Relaxed point defects in LuTaO4 (P2/c)

Each is one defect in a periodic cell, named by the atoms that it adds and removes. Nearby atoms may have rearranged, and its site needn't be the most stable one. Unless it was free, the lattice is the bulk crystal's, which may come from another functional.

One interstitial Cu atom (CuLu16O64Ta16, charge +3), loosely relaxed in r2SCAN:
97
Lattice="0 10.8578 0 -10.1091 5.4289 0.0032 -1.0975 5.4289 10.4053" pbc="T T T"
O -3.729 3.08 0.043
O -6.415 7.783 0.046
O -6.405 13.22 0.028
O -3.743 8.492 0.067
O -8.894 5.81 0.452
O -3.852 5.834 0.511
O -8.869 11.227 0.489
O -3.872 11.27 0.462
Lu -10.234 15.008 1.248
Lu -5.201 4.147 1.333
Ta -7.719 7.01 1.29
Ta -2.647 7.028 1.293
Lu -10.197 9.574 1.29
Lu -5.24 9.572 1.291
Ta -7.72 12.477 1.29
Ta -2.685 12.458 1.276
O -6.542 5.81 2.125
O -1.465 5.84 2.118
O -6.571 11.227 2.088
O -1.477 11.266 2.062
O -1.587 3.063 2.499
O -9.026 7.784 2.53
O -1.603 8.51 2.524
O -9.036 13.221 2.549
O -3.919 7.707 2.646
O -6.632 8.417 2.642
O -6.653 13.849 2.643
O -3.953 13.166 2.667
O -9.165 15.841 3.039
O -9.161 10.398 3.081
O -4.142 10.392 3.056
O -4.138 4.926 3.157
Ta -2.831 3.742 3.802
Ta -2.886 9.242 3.812
Lu -5.54 12.05 3.822
Lu -5.473 6.666 3.861
Ta -7.963 9.187 3.861
Lu -10.484 12.109 3.868
Ta -7.985 14.654 3.864
Lu -10.503 17.508 3.85
O -1.668 4.921 4.7
O -6.831 10.419 4.703
O -1.737 10.423 4.687
O -6.822 15.88 4.701
O -2.036 13.098 5.017
O -9.31 8.439 5.109
O -6.923 7.804 5.246
O -1.844 7.856 5.157
O -4.23 8.594 5.201
O -9.263 13.931 5.159
O -6.881 13.266 5.262
O -4.124 14.266 5.497
O -9.405 11.31 5.649
O -4.47 11.397 5.656
O -9.436 16.718 5.657
O -4.323 5.973 5.782
Ta -3.213 7.448 6.487
Lu -10.545 9.615 6.457
Lu -5.805 9.639 6.516
Ta -8.248 12.515 6.5
Ta -3.214 12.468 6.485
Lu -5.983 15.04 6.529
Lu -10.73 15.068 6.466
Cu -3.209 15.545 6.486
Ta -8.284 17.939 6.482
O -2.105 5.976 7.201
O -7.097 11.29 7.324
O -1.957 11.401 7.318
O -7.127 16.737 7.333
O -2.296 14.265 7.476
O -9.612 13.231 7.735
O -9.652 18.695 7.717
O -4.585 7.861 7.813
O -7.27 8.5 7.826
O -2.198 8.599 7.77
O -4.402 13.11 7.943
O -7.226 13.869 7.873
O -9.709 10.449 8.284
O -4.688 10.429 8.289
O -9.704 15.846 8.278
O -4.757 15.784 8.287
Ta -8.547 9.223 9.122
Lu -11.058 12.092 9.12
Lu -6.029 12.082 9.132
Ta -8.571 14.615 9.121
Lu -6.05 17.54 9.113
Ta -3.541 9.242 9.162
Ta -3.593 14.594 9.171
Lu -10.994 17.473 9.153
O -2.285 15.775 9.821
O -7.367 10.411 9.944
O -2.282 10.386 9.924
O -7.376 15.826 9.902
O -2.515 7.698 10.319
O -2.48 13.152 10.3
O -9.904 13.846 10.343
O -9.885 19.276 10.34

One interstitial Cu atom (CuLu16O64Ta16, charge -1), loosely relaxed in r2SCAN:
97
Lattice="0 10.8578 0 -10.1091 5.4289 0.0032 -1.0975 5.4289 10.4053" pbc="T T T"
O -6.409 7.79 0.023
O -6.395 13.192 0.004
O -1.333 7.81 0.058
O -8.909 5.867 0.489
O -3.863 5.868 0.539
O -8.901 11.277 0.511
O -3.873 11.318 0.505
Lu -0.16 9.585 1.248
Lu -5.171 4.153 1.347
Lu -0.147 4.181 1.318
Ta -7.719 7.064 1.301
Ta -2.663 7.093 1.309
Lu -5.182 9.607 1.276
Ta -7.719 12.491 1.301
Ta -2.667 12.519 1.284
O -6.528 5.866 2.11
O -1.456 5.892 2.096
O -6.538 11.275 2.092
O -1.462 11.301 2.059
O -3.994 13.237 2.537
O -1.628 3.066 2.609
O -9.028 7.79 2.578
O -3.981 7.801 2.611
O -6.662 8.491 2.61
O -1.623 8.515 2.601
O -9.04 13.189 2.601
O -6.694 13.922 2.605
O -9.174 10.406 3.104
O -4.124 10.434 3.069
O -9.182 15.823 3.064
O -4.126 4.987 3.162
Lu -5.47 6.68 3.881
Lu -0.414 6.677 3.907
Ta -7.974 9.211 3.898
Ta -2.925 9.251 3.878
Lu -5.458 12.073 3.917
Ta -8.014 14.619 3.899
Lu -10.505 17.534 3.858
Ta -2.961 3.728 3.961
O -1.709 10.434 4.642
O -1.693 4.993 4.655
O -6.811 10.411 4.728
O -6.803 15.816 4.701
O -4.462 13.721 4.975
O -1.858 13.167 5.141
O -6.927 7.778 5.195
O -1.883 7.851 5.19
O -9.286 8.487 5.181
O -4.241 8.567 5.202
O -7.012 13.182 5.214
O -9.339 13.928 5.201
O -4.445 5.985 5.743
O -9.463 11.269 5.705
O -4.389 11.319 5.75
O -9.431 16.732 5.664
Ta -3.212 7.255 6.501
Lu -10.741 9.52 6.505
Lu -5.718 9.675 6.522
Lu -0.71 9.675 6.477
Ta -8.303 12.485 6.517
Ta -3.212 12.664 6.503
Lu -5.789 14.955 6.505
Cu -3.205 15.471 6.5
Ta -8.23 17.915 6.487
O -1.981 5.989 7.264
O -7.104 11.301 7.342
O -2.036 11.318 7.251
O -7.073 16.696 7.299
O -4.538 7.842 7.816
O -7.191 8.496 7.808
O -2.185 8.57 7.799
O -9.605 13.205 7.81
O -7.243 13.913 7.828
O -9.52 18.61 7.791
O -4.559 13.15 7.869
O -1.951 13.721 8.026
O -9.729 10.385 8.305
O -9.727 15.837 8.277
O -4.722 10.424 8.359
O -4.758 15.84 8.362
Ta -3.463 14.584 9.03
Ta -8.518 9.189 9.107
Ta -3.5 9.25 9.124
Lu -11.063 12.11 9.124
Lu -6.028 12.104 9.15
Lu -0.968 12.072 9.084
Ta -8.56 14.638 9.106
Lu -6.012 17.533 9.096
O -2.304 15.848 9.839
O -7.353 10.395 9.942
O -2.305 10.436 9.933
O -7.368 15.839 9.903
O -2.444 7.801 10.39
O -4.801 8.513 10.403
O -9.871 13.921 10.398
O -4.795 13.922 10.396
O -9.837 19.354 10.406

One interstitial Cu atom (CuLu16O64Ta16, atomic moments summing to 0.8 μB), loosely relaxed in r2SCAN:
97
Lattice="0 10.8578 0 -10.1091 5.4289 0.0032 -1.0975 5.4289 10.4053" pbc="T T T"
O -6.411 7.788 0.021
O -3.711 8.485 0.006
O -6.394 13.198 0.009
O -1.343 7.799 0.057
O -8.908 5.86 0.49
O -3.86 5.864 0.526
O -8.902 11.283 0.499
O -3.862 11.298 0.486
Lu -5.18 4.155 1.329
Ta -7.718 7.059 1.3
Ta -2.667 7.071 1.324
Lu -10.244 9.607 1.306
Lu -5.194 9.606 1.294
Lu -0.15 9.584 1.267
Ta -7.719 12.489 1.301
Ta -2.662 12.498 1.271
O -6.528 5.86 2.11
O -1.467 5.87 2.115
O -6.536 11.282 2.103
O -1.467 11.294 2.071
O -3.985 13.226 2.538
O -1.615 3.056 2.592
O -9.026 7.788 2.579
O -3.977 7.791 2.617
O -6.659 8.486 2.615
O -1.621 8.509 2.607
O -9.042 13.196 2.594
O -6.687 13.918 2.613
O -4.119 4.986 3.136
O -9.176 10.409 3.098
O -4.126 10.435 3.079
O -9.188 15.83 3.073
Ta -2.942 3.73 3.894
Lu -5.475 6.68 3.884
Lu -0.412 6.676 3.906
Ta -7.97 9.216 3.892
Ta -2.925 9.248 3.882
Lu -5.46 12.108 3.911
Ta -8.016 14.625 3.893
Lu -10.508 17.536 3.869
O -1.722 4.967 4.688
O -6.805 10.422 4.718
O -1.723 10.437 4.669
O -6.82 15.833 4.698
O -4.4 13.804 5.026
O -6.927 7.787 5.206
O -1.881 7.837 5.194
O -9.287 8.483 5.172
O -4.235 8.557 5.21
O -6.987 13.207 5.232
O -1.885 13.192 5.165
O -9.331 13.918 5.193
O -4.448 5.962 5.737
O -9.454 11.271 5.698
O -4.398 11.312 5.725
O -9.439 16.729 5.674
Ta -3.213 7.238 6.502
Lu -10.688 9.54 6.511
Lu -0.692 9.649 6.484
Lu -5.735 9.65 6.517
Ta -8.295 12.489 6.518
Ta -3.212 12.576 6.502
Lu -5.842 14.972 6.499
Cu -3.206 15.464 6.498
Ta -8.239 17.918 6.487
O -1.978 5.964 7.27
O -7.096 11.3 7.332
O -2.027 11.311 7.276
O -7.081 16.7 7.307
O -4.544 7.834 7.81
O -7.202 8.488 7.815
O -2.19 8.559 7.793
O -9.607 13.216 7.798
O -4.538 13.185 7.839
O -7.245 13.91 7.836
O -9.547 18.637 7.773
O -2.018 13.8 7.977
O -9.714 10.403 8.309
O -4.705 10.433 8.333
O -9.731 15.849 8.287
O -4.72 15.821 8.325
Ta -8.517 9.196 9.114
Ta -3.501 9.248 9.121
Lu -11.058 12.11 9.122
Lu -6.025 12.108 9.137
Lu -0.964 12.106 9.091
Ta -8.563 14.645 9.113
Ta -3.482 14.589 9.1
Lu -6.014 17.533 9.097
O -7.347 10.403 9.933
O -2.302 10.436 9.925
O -7.363 15.839 9.909
O -2.309 15.845 9.864
O -2.448 7.79 10.383
O -4.803 8.509 10.398
O -9.874 13.916 10.393
O -9.845 19.348 10.396

One interstitial Cu atom (CuLu16O64Ta16, charge +2, atomic moments summing to 0.9 μB), loosely relaxed in r2SCAN:
97
Lattice="0 10.8578 0 -10.1091 5.4289 0.0032 -1.0975 5.4289 10.4053" pbc="T T T"
O -3.72 3.083 0.034
O -6.413 7.785 0.036
O -3.734 8.486 0.044
O -6.401 13.216 0.023
O -8.896 5.824 0.456
O -3.855 5.843 0.512
O -8.876 11.243 0.482
O -3.871 11.282 0.471
Lu -0.131 9.583 1.246
Lu -5.195 4.155 1.331
Ta -7.719 7.023 1.288
Ta -2.654 7.043 1.296
Lu -10.213 9.578 1.29
Lu -5.223 9.58 1.288
Ta -7.719 12.479 1.288
Ta -2.675 12.472 1.275
O -6.541 5.824 2.121
O -1.458 5.854 2.102
O -6.561 11.244 2.094
O -1.473 11.272 2.06
O -1.596 3.056 2.526
O -9.027 7.784 2.539
O -1.609 8.511 2.537
O -3.938 7.73 2.633
O -6.641 8.437 2.633
O -9.037 13.216 2.552
O -3.961 13.174 2.645
O -6.657 13.864 2.638
O -9.174 15.839 3.042
O -4.132 4.943 3.147
O -9.164 10.403 3.077
O -4.142 10.401 3.063
Ta -2.872 3.732 3.833
Ta -2.899 9.24 3.835
Lu -5.523 12.068 3.844
Lu -5.472 6.675 3.875
Ta -7.969 9.197 3.866
Lu -10.497 12.107 3.875
Ta -7.998 14.647 3.866
Lu -10.508 17.518 3.854
O -1.682 4.925 4.688
O -6.827 10.423 4.702
O -1.732 10.423 4.683
O -6.834 15.873 4.694
O -9.307 8.452 5.121
O -1.987 13.112 5.066
O -6.927 7.807 5.237
O -1.861 7.838 5.151
O -4.222 8.599 5.211
O -9.283 13.925 5.158
O -6.906 13.256 5.254
O -4.166 14.163 5.399
O -9.414 11.3 5.656
O -4.455 11.366 5.662
O -9.439 16.72 5.66
O -4.391 5.986 5.766
Ta -3.213 7.359 6.489
Lu -10.584 9.603 6.475
Lu -5.786 9.634 6.509
Ta -8.258 12.508 6.5
Ta -3.214 12.466 6.488
Lu -5.949 15.031 6.507
Lu -10.749 15.061 6.471
Cu -3.211 15.5 6.486
Ta -8.277 17.935 6.481
O -2.035 5.988 7.212
O -7.096 11.292 7.321
O -1.971 11.368 7.316
O -7.12 16.729 7.326
O -2.26 14.162 7.576
O -9.61 13.237 7.743
O -9.63 18.685 7.726
O -4.568 7.842 7.822
O -7.251 8.496 7.824
O -2.205 8.6 7.765
O -4.445 13.118 7.904
O -7.23 13.882 7.86
O -9.7 10.444 8.288
O -4.694 10.427 8.294
O -4.744 15.786 8.29
O -9.709 15.852 8.278
Ta -8.536 9.218 9.117
Ta -3.527 9.241 9.142
Lu -11.06 12.103 9.106
Lu -6.028 12.091 9.127
Ta -8.567 14.627 9.116
Ta -3.554 14.591 9.143
Lu -11.011 17.496 9.137
Lu -6.037 17.539 9.106
O -2.292 15.797 9.832
O -7.36 10.409 9.941
O -2.283 10.397 9.916
O -7.371 15.833 9.904
O -2.493 7.724 10.337
O -2.469 13.17 10.327
O -9.895 13.866 10.349
O -9.878 19.293 10.344

One interstitial Cu atom (CuLu32O128Ta32, charge +1), loosely relaxed in r2SCAN:
193
Lattice="-9.0116 0 -10.4022 10.1091 -10.8578 -0.0032 -10.1091 -10.8578 0.0032" pbc="T T T"
O -15.406 -13.917 -10.371
O -10.359 -13.927 -10.385
O -5.31 -13.927 -10.38
O -12.719 -13.213 -10.396
O -2.629 -13.222 -10.386
O -15.415 -8.496 -10.378
O -10.356 -8.496 -10.38
O -5.301 -8.491 -10.383
O -2.618 -7.773 -10.399
O -10.366 -3.074 -10.4
O -7.809 -15.851 -9.91
O -12.866 -15.843 -9.899
O -17.92 -10.421 -9.904
O -12.865 -10.414 -9.878
O -7.806 -10.413 -9.909
O -2.752 -10.415 -9.925
O -12.864 -4.997 -9.9
O -7.803 -4.988 -9.906
Ta -6.624 -20.074 -9.1
Lu -9.146 -17.548 -9.099
Lu -4.095 -17.548 -9.095
Ta -6.622 -14.654 -9.097
Ta -1.575 -14.651 -9.092
Ta -11.668 -14.649 -9.098
Lu -14.192 -12.113 -9.077
Lu -9.139 -12.106 -9.102
Lu -4.102 -12.108 -9.091
Lu 0.949 -12.113 -9.118
Ta -11.672 -9.207 -9.086
Ta -6.62 -9.212 -9.099
Ta -1.572 -9.208 -9.108
Lu -9.141 -6.686 -9.102
Lu -4.098 -6.685 -9.092
Ta -6.621 -3.782 -9.099
O -10.487 -15.854 -8.29
O -5.434 -15.852 -8.285
O -15.545 -10.423 -8.29
O -10.49 -10.415 -8.274
O -5.434 -10.413 -8.288
O -0.379 -10.415 -8.316
O -10.485 -4.988 -8.29
O -5.44 -4.99 -8.29
O -7.938 -19.352 -7.816
O -5.571 -18.656 -7.777
O -12.983 -13.932 -7.781
O -7.933 -13.925 -7.815
O -2.884 -13.926 -7.807
O -10.611 -13.221 -7.804
O -5.569 -13.219 -7.783
O -0.522 -13.215 -7.795
O -12.986 -8.489 -7.786
O -7.939 -8.49 -7.815
O -2.885 -8.495 -7.815
O -10.622 -7.775 -7.793
O -5.576 -7.785 -7.78
O -0.522 -7.792 -7.79
O -7.944 -3.058 -7.823
O -5.574 -2.364 -7.773
O -8.081 -16.726 -7.311
O -3.028 -16.71 -7.312
O -13.137 -11.308 -7.254
O -8.076 -11.293 -7.307
O -3.027 -11.289 -7.311
O 2.009 -11.295 -7.324
O -8.081 -5.858 -7.308
O -3.033 -5.865 -7.302
Ta -6.891 -17.923 -6.499
Lu -9.412 -15.042 -6.506
Lu -4.368 -15.017 -6.497
Ta -11.917 -12.528 -6.517
Ta -6.88 -12.493 -6.507
Ta -1.84 -12.491 -6.503
Lu -14.499 -9.586 -6.519
Lu -9.406 -9.586 -6.502
Lu -4.365 -9.593 -6.495
Lu 0.676 -9.593 -6.511
Ta -6.896 -7.062 -6.499
Ta -1.84 -7.07 -6.5
Ta -11.925 -7.032 -6.511
Lu -9.424 -4.153 -6.503
Lu -4.394 -4.18 -6.511
Ta -6.918 -1.638 -6.515
O -5.714 -16.711 -5.688
O -0.641 -16.693 -5.696
O -10.716 -11.325 -5.686
O -5.7 -11.295 -5.689
O -0.651 -11.288 -5.7
O 4.363 -11.27 -5.708
O -5.713 -5.859 -5.686
O -0.65 -5.877 -5.686
O -5.843 -19.337 -5.177
O -3.122 -18.561 -5.172
O -10.949 -13.982 -5.24
O -5.846 -13.919 -5.176
O -0.793 -13.91 -5.185
O -8.208 -13.231 -5.23
O -3.157 -13.201 -5.212
O 1.896 -13.212 -5.217
O -10.888 -8.457 -5.209
O -5.843 -8.484 -5.176
O -0.796 -8.495 -5.185
O -8.207 -7.78 -5.21
O -3.158 -7.78 -5.211
O 1.894 -7.78 -5.222
O -5.846 -3.045 -5.167
O -3.148 -2.269 -5.124
O -8.353 -15.847 -4.701
O -3.311 -15.821 -4.699
O -8.321 -10.41 -4.717
O -3.302 -10.411 -4.704
O 1.745 -10.403 -4.713
O -13.488 -10.286 -4.662
O -8.356 -4.981 -4.714
O -3.322 -4.968 -4.717
Ta -2.115 -19.913 -3.898
Lu -4.662 -17.509 -3.89
Lu 0.431 -17.513 -3.905
Ta -7.162 -14.646 -3.899
Ta -2.115 -14.626 -3.896
Ta 2.933 -14.647 -3.893
Lu -9.538 -12.106 -3.89
Lu -4.635 -12.106 -3.891
Lu 0.406 -12.106 -3.9
Lu 5.294 -12.103 -3.905
Cu -12.242 -11.691 -3.884
Ta -7.154 -9.195 -3.887
Ta -2.115 -9.21 -3.896
Ta 2.923 -9.193 -3.909
Lu -4.643 -6.689 -3.895
Lu 0.415 -6.689 -3.896
Ta -2.112 -3.819 -3.893
O -5.982 -15.838 -3.075
O -0.921 -15.826 -3.094
O -5.975 -10.405 -3.082
O -0.927 -10.412 -3.089
O 4.09 -10.409 -3.078
O -10.968 -10.306 -3.134
O -5.985 -4.99 -3.089
O -0.906 -4.978 -3.077
O -3.443 -19.323 -2.574
O -1.1 -18.575 -2.613
O -8.49 -13.905 -2.622
O -3.435 -13.91 -2.606
O 1.617 -13.92 -2.617
O -6.124 -13.212 -2.575
O -1.071 -13.203 -2.578
O 3.979 -13.234 -2.562
O -8.496 -8.481 -2.615
O -3.434 -8.496 -2.607
O 1.615 -8.482 -2.619
O -6.123 -7.781 -2.573
O -1.07 -7.782 -2.581
O 3.98 -7.781 -2.584
O -1.065 -2.293 -2.641
O -3.38 -3.138 -2.537
O -3.588 -16.699 -2.097
O 1.484 -16.713 -2.106
O -8.597 -11.273 -2.089
O -3.578 -11.288 -2.092
O 1.471 -11.295 -2.104
O 6.492 -11.339 -2.119
O -3.58 -5.88 -2.106
O 1.485 -5.858 -2.106
Ta -2.412 -17.895 -1.277
Lu -4.913 -15.011 -1.287
Lu 0.135 -15.019 -1.298
Ta -7.423 -12.495 -1.278
Ta -2.389 -12.492 -1.288
Ta 2.65 -12.495 -1.285
Lu -9.955 -9.588 -1.276
Lu -4.908 -9.594 -1.283
Lu 0.136 -9.592 -1.299
Lu 5.177 -9.589 -1.295
Ta -7.448 -7.066 -1.292
Ta -2.388 -7.071 -1.291
Ta 2.668 -7.061 -1.294
Lu -4.928 -4.187 -1.283
Lu 0.16 -4.177 -1.285
Ta -2.417 -1.679 -1.267
O -1.201 -16.713 -0.481
O 3.851 -16.729 -0.482
O -6.24 -11.296 -0.47
O -1.201 -11.289 -0.482
O 3.848 -11.296 -0.488
O 8.904 -11.306 -0.537
O -1.197 -5.865 -0.49
O 3.853 -5.858 -0.484
O -1.353 -19.349 -0.001
O 1.34 -18.656 -0.017
O 1.338 -13.219 -0.01
O -3.708 -7.792 -0.002
O 1.349 -7.784 -0.014
O 1.345 -2.361 -0.019
